Relaxed surfaces of FeNi7 (P4/mmm)

Miller indices refer to the conventional cell with roughly a = 3.5 Å, c = 7.0 Å. A slab's termination, or an adsorbate's site, needn't be the most stable one. Unless it was free, the lattice is the bulk crystal's, which may come from another functional.

A (112) slab (6 Fe and 42 Ni atoms, net moment 49.4 μB), relaxed in r2SCAN:
48
Lattice="4.9464 0 0 0 8.5526 0 0 0 24.2331" pbc="T T F"
Ni 1.232 0.722 7.12
Ni 3.714 0.722 7.12
Ni 0 2.831 7.1
Ni 2.473 2.84 7.113
Ni 1.224 4.967 7.1
Ni 3.722 4.967 7.1
Ni 0 7.114 7.093
Fe 2.473 7.117 7.086
Ni 0 1.414 9.11
Ni 2.473 1.411 9.073
Ni 1.238 3.556 9.097
Ni 3.708 3.556 9.097
Fe 0 5.698 9.074
Ni 2.473 5.695 9.081
Ni 1.237 7.827 9.089
Ni 3.71 7.827 9.089
Ni 1.24 2.116 11.103
Ni 3.707 2.116 11.103
Ni 0 4.262 11.108
Fe 2.473 4.261 11.11
Ni 1.234 6.404 11.107
Ni 3.712 6.404 11.107
Ni 0 8.538 11.113
Ni 2.473 8.541 11.105
Ni 1.239 0.689 13.126
Ni 3.707 0.689 13.126
Fe 0 2.831 13.124
Ni 2.473 2.831 13.125
Ni 1.233 4.977 13.13
Ni 3.713 4.977 13.13
Ni 0 7.104 13.128
Ni 2.473 7.108 13.12
Ni 1.235 3.537 15.136
Ni 3.711 3.537 15.136
Ni 2.473 5.678 15.123
Ni 1.236 7.818 15.144
Ni 3.71 7.818 15.144
Ni 0 1.397 15.152
Fe 2.473 1.395 15.159
Ni 0 5.681 15.161
Ni 1.249 2.126 17.133
Ni 3.697 2.126 17.133
Ni 0 4.252 17.12
Ni 2.473 4.261 17.133
Ni 1.241 6.371 17.113
Ni 3.705 6.371 17.113
Fe 0 8.529 17.147
Ni 2.473 8.531 17.141

A (100) slab (3 Fe and 21 Ni atoms, net moment 24.6 μB), relaxed in r2SCAN with the first 8 atoms held:
24
Lattice="3.4976 0 0 0 6.9771 0 0 0 22.8841" pbc="T T F"
Fe 0 0 10.568
Ni 1.749 1.749 10.568
Ni 0 3.489 10.568
Ni 1.749 5.228 10.568
Ni 1.749 0 12.316
Ni 0 1.749 12.316
Ni 1.749 3.489 12.316
Ni 0 5.228 12.316
Fe 0 0 7.03
Ni 1.749 1.757 7.13
Ni 0 3.489 7.124
Ni 1.749 5.22 7.13
Ni 1.749 0 8.795
Ni 0 1.744 8.794
Ni 1.749 3.489 8.828
Ni 0 5.233 8.794
Fe 0 0 14.088
Ni 1.749 1.754 14.079
Ni 0 3.489 14.084
Ni 1.749 5.223 14.079
Ni 1.749 3.489 15.736
Ni 1.749 0 15.778
Ni 0 1.746 15.75
Ni 0 5.231 15.75

A (214) slab (9 Fe and 63 Ni atoms, net moment 75.5 μB), relaxed in r2SCAN with the first 32 atoms held:
72
Lattice="7.8209 0 0 3.1284 9.3716 0 0 0 24.0443" pbc="T T F"
Ni 2.346 1.831 9.987
Fe 3.128 4.177 9.984
Ni 3.91 6.523 9.981
Ni 4.693 8.863 9.984
Ni 3.91 0.014 10.567
Ni 4.693 2.353 10.569
Ni 5.475 4.699 10.567
Ni 6.257 7.045 10.564
Ni 6.257 0.536 11.149
Fe 7.821 5.221 11.149
Ni 8.603 7.568 11.146
Ni 7.039 2.875 11.152
Ni 0.782 1.058 11.731
Ni 1.564 3.397 11.734
Ni 2.346 5.744 11.731
Ni 3.128 8.09 11.728
Ni 3.128 1.58 12.313
Ni 3.91 3.92 12.316
Fe 4.693 6.266 12.313
Ni 5.475 8.612 12.31
Ni 5.475 2.102 12.896
Ni 6.257 4.442 12.898
Ni 7.039 6.788 12.896
Ni 7.821 9.134 12.893
Ni 7.039 0.285 13.475
Ni 7.821 2.624 13.478
Ni 8.603 4.964 13.481
Fe 9.385 7.31 13.478
Ni 1.564 0.807 14.057
Ni 2.346 3.146 14.06
Ni 3.128 5.486 14.063
Ni 3.91 7.832 14.06
Ni 7.063 1.556 7.171
Ni 7.84 3.909 7.166
Ni 8.627 6.262 7.18
Ni 9.415 8.596 7.203
Fe 1.543 2.089 7.694
Ni 2.338 4.455 7.699
Ni 3.103 6.798 7.686
Ni 3.894 9.101 7.697
Ni 3.886 2.623 8.243
Ni 4.661 4.974 8.25
Ni 3.1 0.267 8.263
Ni 5.442 7.311 8.256
Ni 5.424 0.796 8.805
Fe 6.22 3.143 8.777
Ni 7.004 5.503 8.796
Ni 7.775 7.835 8.777
Ni 7.802 1.326 9.416
Ni 8.586 3.662 9.409
Ni 9.361 6.007 9.429
Ni 10.146 8.344 9.436
Ni 3.932 1.314 14.633
Ni 5.477 6.015 14.63
Fe 6.269 8.357 14.64
Ni 4.707 3.661 14.654
Ni 7.081 4.175 15.232
Ni 6.314 1.838 15.27
Ni 7.867 6.519 15.251
Ni 8.652 8.866 15.268
Fe 0.011 0.026 15.811
Ni 0.809 2.378 15.78
Ni 1.576 4.698 15.807
Ni 2.359 7.03 15.79
Ni 3.128 2.898 16.35
Ni 2.353 0.542 16.359
Ni 3.917 5.23 16.355
Ni 4.705 7.574 16.359
Ni 5.442 3.444 16.836
Fe 4.677 1.083 16.856
Ni 6.243 5.752 16.872
Ni 7.002 8.092 16.857

A (213) slab (8 Fe and 56 Ni atoms, net moment 66.4 μB), relaxed in r2SCAN with the first 24 atoms held:
64
Lattice="7.8209 0 0 -1.5642 8.4083 0 0 0 24.2015" pbc="T T F"
Ni 3.91 2.182 10.315
Ni 3.128 6.387 10.315
Ni 5.475 0.295 10.642
Ni 4.693 4.506 10.637
Fe 6.257 2.619 10.964
Ni 5.475 6.823 10.964
Ni 0 0.731 11.291
Ni -0.782 4.943 11.286
Ni 0.782 3.055 11.613
Ni 0 7.259 11.613
Ni 2.346 1.168 11.94
Ni 1.564 5.379 11.935
Fe 3.128 3.492 12.262
Ni 2.346 7.696 12.262
Ni 4.693 1.604 12.589
Ni 3.91 5.816 12.584
Ni 5.475 3.928 12.911
Ni 4.693 8.132 12.911
Ni 7.039 2.041 13.238
Ni 6.257 6.252 13.233
Ni 0.782 0.161 13.56
Fe 0 4.365 13.56
Ni 1.564 2.477 13.887
Ni 0.782 6.689 13.882
Ni -0.713 4.241 7.2
Fe -1.532 8.34 7.217
Ni 0.795 2.341 7.483
Ni 0.045 6.523 7.485
Ni 2.34 0.449 7.751
Ni 1.569 4.649 7.764
Ni 3.114 2.764 8.067
Ni 2.329 6.951 8.092
Fe 4.68 0.883 8.357
Ni 3.88 5.082 8.395
Ni 5.466 3.213 8.683
Ni 4.649 7.406 8.681
Ni 6.993 1.316 8.971
Ni 6.206 5.538 8.951
Ni -0.025 3.619 9.363
Ni -0.804 7.832 9.363
Fe 1.563 1.738 9.663
Ni 0.773 5.943 9.694
Ni 2.351 4.065 9.998
Ni 1.568 8.274 9.994
Ni 3.119 0.591 14.22
Ni 2.341 4.802 14.214
Ni 3.914 2.921 14.514
Ni 3.137 7.119 14.52
Ni 5.492 1.042 14.815
Fe 4.708 5.245 14.851
Ni 6.31 3.336 15.207
Ni 5.526 7.55 15.192
Ni 0.029 1.466 15.538
Ni -0.751 5.673 15.531
Ni 0.793 3.782 15.819
Ni 0.016 8.008 15.811
Ni 2.369 1.901 16.123
Fe 1.577 6.112 16.136
Ni 3.905 0.025 16.442
Ni 3.136 4.209 16.438
Ni 4.698 2.313 16.729
Ni 3.904 6.549 16.736
Ni 6.197 0.446 16.962
Ni 5.424 4.601 16.991

A (212) slab (8 Fe and 56 Ni atoms, net moment 66.3 μB), relaxed in r2SCAN with the first 24 atoms held:
64
Lattice="7.8047 0 0 -1.5674 7.6622 0 0 0 24.8482" pbc="T T F"
Ni 5.454 0.317 10.64
Ni 7.017 2.234 10.642
Ni 0.767 4.148 10.64
Ni 2.323 6.063 10.638
Ni 3.107 0.636 11.352
Fe 4.67 2.552 11.354
Ni 6.233 4.468 11.355
Ni -0.016 6.383 11.354
Ni 0.767 0.955 12.067
Ni 2.323 2.87 12.065
Ni 3.886 4.786 12.067
Ni 5.449 6.703 12.069
Ni 6.233 1.275 12.783
Ni -0.016 3.19 12.781
Ni 1.539 5.105 12.779
Fe 3.102 7.021 12.781
Ni 3.886 1.593 13.495
Ni 5.449 3.51 13.496
Ni -0.8 5.424 13.495
Ni 0.755 7.339 13.493
Ni 1.539 1.911 14.206
Fe 3.102 3.828 14.208
Ni 4.666 5.744 14.21
Ni 6.221 7.659 14.208
Ni 3.089 0.666 7.19
Ni 4.605 2.579 7.187
Fe 6.297 4.423 7.174
Ni -0.026 6.43 7.197
Ni 0.791 0.946 7.837
Ni 2.317 2.868 7.84
Ni 3.902 4.794 7.829
Ni 5.464 6.682 7.808
Fe 6.226 1.275 8.415
Ni 1.554 5.099 8.437
Ni 0.008 3.166 8.498
Ni 3.123 7.005 8.47
Ni 3.905 1.593 9.235
Ni 5.466 3.505 9.219
Ni -0.771 5.409 9.216
Ni 0.786 7.332 9.242
Ni 7.787 0.003 9.936
Ni 1.549 1.914 9.939
Ni 3.101 3.839 9.948
Fe 4.669 5.751 9.923
Ni 5.448 0.31 14.897
Ni 7.009 2.223 14.891
Ni 0.772 4.143 14.915
Ni 2.324 6.054 14.92
Fe 3.094 0.634 15.623
Ni 4.649 2.562 15.622
Ni 6.216 4.474 15.639
Ni -0.037 6.394 15.621
Ni 0.737 0.966 16.346
Ni 2.312 2.876 16.379
Ni 3.878 4.785 16.375
Ni 5.429 6.721 16.352
Ni 6.224 1.268 17.023
Ni -0.035 3.173 17.01
Fe 1.542 5.105 17.037
Ni 3.109 7.026 17.028
Ni 3.935 1.559 17.65
Ni 5.485 3.463 17.654
Ni -0.788 5.382 17.654
Ni 0.778 7.309 17.666

A (213) slab (8 Fe and 56 Ni atoms, net moment 66.4 μB), relaxed in r2SCAN with the first 26 atoms held:
64
Lattice="7.8209 0 0 -1.5642 8.4083 0 0 0 24.5284" pbc="T T F"
Ni 1.564 2.477 10.32
Ni 0.782 6.689 10.315
Ni 3.128 0.597 10.642
Ni 2.346 4.801 10.642
Ni 3.91 2.914 10.969
Ni 3.128 7.125 10.964
Ni 5.475 1.034 11.291
Fe 4.693 5.238 11.291
Ni 6.257 3.35 11.618
Ni 5.475 7.562 11.613
Ni 0 1.47 11.94
Ni -0.782 5.674 11.94
Ni 0.782 3.787 12.267
Ni 0 7.998 12.262
Ni 2.346 1.906 12.589
Fe 1.564 6.111 12.589
Ni 3.91 0.026 12.911
Ni 3.128 4.223 12.916
Ni 4.693 2.343 13.238
Ni 3.91 6.547 13.238
Ni 6.257 0.463 13.56
Ni 5.475 4.66 13.565
Ni 7.039 2.779 13.887
Fe 6.257 6.984 13.887
Ni 0.782 0.899 14.209
Ni 0 5.096 14.214
Ni 4.757 4.533 7.199
Fe 6.231 2.584 7.512
Ni 5.525 6.828 7.502
Ni 0.03 0.742 7.806
Ni -0.772 4.946 7.775
Ni 0.77 3.06 8.071
Ni -0.009 7.267 8.083
Ni 2.318 1.153 8.412
Ni 1.547 5.372 8.377
Fe 3.119 3.493 8.638
Ni 2.314 7.704 8.72
Ni 4.649 1.607 9.005
Ni 3.875 5.848 9.013
Ni 4.644 8.155 9.276
Ni 5.456 3.923 9.355
Ni 7.022 2.03 9.681
Ni 6.24 6.251 9.699
Ni 0.771 0.153 10.012
Fe 0.007 4.359 9.989
Ni 1.569 3.215 14.549
Ni 0.773 7.421 14.534
Ni 2.351 5.538 14.833
Ni 3.145 1.339 14.851
Ni 3.953 3.633 15.202
Fe 3.145 7.859 15.171
Ni 5.511 1.775 15.508
Ni 4.742 5.941 15.527
Ni 6.277 4.074 15.833
Ni 5.497 8.291 15.854
Ni 0.008 2.218 16.123
Ni -0.782 6.394 16.141
Ni 0.796 4.514 16.443
Fe 1.557 0.306 16.46
Ni 2.335 2.635 16.727
Ni 1.571 6.831 16.77
Ni 3.856 0.714 17.031
Ni 3.097 4.953 17.029
Ni 3.861 7.231 17.31

A (001) slab (2 Fe and 14 Ni atoms, net moment 16.3 μB), relaxed in r2SCAN with the first 8 atoms held:
16
Lattice="3.4976 0 0 0 3.4976 0 0 0 26.3543" pbc="T T F"
Ni 1.749 0 10.567
Ni 0 1.749 10.567
Ni 0 0 12.307
Ni 1.749 1.749 12.307
Ni 1.749 0 14.047
Ni 0 1.749 14.047
Fe 0 0 15.796
Ni 1.749 1.749 15.796
Ni 1.749 0 7.127
Ni 0 1.749 7.127
Fe 0 0 8.798
Ni 1.749 1.749 8.815
Ni 1.749 0 17.572
Ni 0 1.749 17.572
Ni 1.749 1.749 19.243
Ni 0 0 19.25

A (111) slab (5 Fe and 35 Ni atoms, net moment 41.1 μB), relaxed in r2SCAN with the first 16 atoms held:
40
Lattice="4.9464 0 0 2.4732 7.4025 0 0 0 25.2111" pbc="T T F"
Fe 2.473 5.75 10.567
Ni 4.946 5.75 10.567
Ni 1.237 3.689 11.148
Ni 3.71 3.689 11.148
Ni 2.473 1.635 11.732
Ni 4.946 1.635 11.732
Ni 3.71 6.985 12.316
Ni 6.183 6.985 12.316
Ni 2.473 4.924 12.898
Fe 4.946 4.924 12.898
Ni 1.237 2.862 13.479
Ni 3.71 2.862 13.479
Ni 2.473 0.809 14.063
Ni 4.946 0.809 14.063
Ni 3.71 6.159 14.647
Ni 6.183 6.159 14.647
Ni 2.473 3.256 7.198
Ni 4.946 3.254 7.194
Ni 1.235 1.243 7.7
Ni 3.712 1.243 7.7
Ni 2.473 6.584 8.245
Fe 4.946 6.568 8.226
Ni 3.71 4.556 8.803
Ni 6.183 4.556 8.803
Ni 2.473 2.464 9.398
Ni 4.946 2.473 9.424
Ni 1.241 0.392 9.986
Ni 3.706 0.392 9.986
Fe 2.473 4.102 15.245
Ni 4.946 4.104 15.244
Ni 1.229 2.021 15.801
Ni 3.718 2.021 15.801
Ni 2.473 7.337 16.438
Ni 4.946 7.346 16.389
Ni 3.701 5.314 16.978
Ni 6.192 5.314 16.978
Ni 2.473 3.257 17.539
Fe 4.946 3.266 17.539
Ni 1.231 1.229 18.022
Ni 3.716 1.229 18.022

A (114) slab (8 Fe and 56 Ni atoms, net moment 65.7 μB), relaxed in r2SCAN:
64
Lattice="4.9464 0 0 0 12.1057 0 0 0 25.5506" pbc="T T F"
Ni 1.225 2.079 7.187
Ni 3.722 2.079 7.187
Fe 0 4.052 7.82
Ni 2.473 4.05 7.826
Ni 0 10.074 7.882
Ni 2.473 10.093 7.888
Ni 1.24 12.061 8.478
Ni 3.707 12.061 8.478
Ni 1.235 6.046 8.551
Ni 3.711 6.046 8.551
Ni 0 1.979 9.224
Fe 2.473 1.993 9.214
Ni 0 8.043 9.179
Ni 2.473 8.042 9.151
Ni 1.234 4.02 9.936
Ni 3.712 4.02 9.936
Ni 1.249 10.051 9.931
Ni 3.697 10.051 9.931
Ni 0 6.04 10.619
Fe 0 12.079 10.627
Ni 2.473 12.084 10.647
Ni 2.473 6.032 10.657
Ni 1.242 8.045 11.328
Ni 3.704 8.045 11.328
Ni 1.237 1.994 11.352
Ni 3.709 1.994 11.352
Ni 0 4.009 12.059
Ni 2.473 4 12.068
Ni 0 10.068 12.065
Fe 2.473 10.065 12.087
Ni 1.236 6.023 12.764
Ni 3.711 6.023 12.764
Ni 1.238 12.083 12.787
Ni 3.709 12.083 12.787
Ni 0 2 13.482
Ni 2.473 1.991 13.491
Fe 0 8.042 13.463
Ni 2.473 8.038 13.486
Ni 1.236 4.007 14.198
Ni 3.71 4.007 14.198
Ni 1.231 10.061 14.222
Ni 3.716 10.061 14.222
Ni 0 6.022 14.903
Fe 2.473 6.027 14.924
Ni 0 12.074 14.893
Ni 2.473 12.067 14.932
Ni 1.239 1.981 15.615
Ni 3.708 1.981 15.615
Ni 1.224 8.055 15.619
Ni 3.722 8.055 15.619
Fe 0 4.007 16.337
Ni 2.473 4.022 16.327
Ni 0 10.064 16.4
Ni 2.473 10.063 16.372
Ni 1.238 12.06 17
Ni 3.709 12.06 17
Ni 1.234 6.046 17.072
Ni 3.713 6.046 17.072
Fe 2.473 1.948 17.73
Ni 0 1.95 17.725
Ni 0 8.013 17.663
Ni 2.473 8.032 17.669
Ni 1.249 3.921 18.364
Ni 3.698 3.921 18.364

A (113) slab (7 Fe and 49 Ni atoms, net moment 57.5 μB), relaxed in r2SCAN with the first 20 atoms held:
56
Lattice="4.9464 0 0 2.4732 10.1848 0 0 0 25.5795" pbc="T T F"
Ni 1.237 0.879 10.879
Ni 3.71 0.879 10.879
Fe 2.473 2.978 11.306
Ni 4.946 2.978 11.306
Ni 1.237 5.077 11.732
Ni 3.71 5.077 11.732
Ni 2.473 7.17 12.153
Ni 4.946 7.17 12.153
Ni 3.71 9.262 12.573
Ni 6.183 9.262 12.573
Ni 2.473 1.176 13
Fe 4.946 1.176 13
Ni 1.237 3.275 13.427
Ni 3.71 3.275 13.427
Ni 2.473 5.368 13.847
Ni 4.946 5.368 13.847
Ni 3.71 7.461 14.267
Ni 6.183 7.461 14.267
Ni 2.473 9.559 14.694
Fe 4.946 9.559 14.694
Ni 2.473 2.441 7.181
Ni 4.946 2.423 7.17
Ni 1.229 4.481 7.534
Ni 3.718 4.481 7.534
Fe 2.473 6.585 7.935
Ni 4.946 6.576 7.948
Ni 3.711 8.679 8.386
Ni 6.181 8.679 8.386
Ni 2.473 0.557 8.715
Ni 4.946 0.562 8.739
Ni 1.246 2.657 9.199
Ni 3.7 2.657 9.199
Ni 2.473 4.787 9.619
Fe 4.946 4.79 9.615
Ni 3.708 6.878 10.036
Ni 6.185 6.878 10.036
Ni 2.473 8.974 10.44
Ni 4.946 8.975 10.478
Ni 1.236 1.463 15.115
Ni 3.71 1.463 15.115
Ni 2.473 3.563 15.521
Ni 4.946 3.562 15.554
Ni 3.711 5.664 15.951
Ni 6.182 5.664 15.951
Fe 2.473 7.769 16.391
Ni 4.946 7.776 16.378
Ni 3.719 9.885 16.836
Ni 6.174 9.885 16.836
Ni 2.473 1.782 17.21
Ni 4.946 1.77 17.199
Ni 1.243 3.839 17.601
Ni 3.704 3.839 17.601
Ni 2.473 5.926 18.047
Fe 4.946 5.922 18.05
Ni 3.719 7.964 18.411
Ni 6.174 7.964 18.411
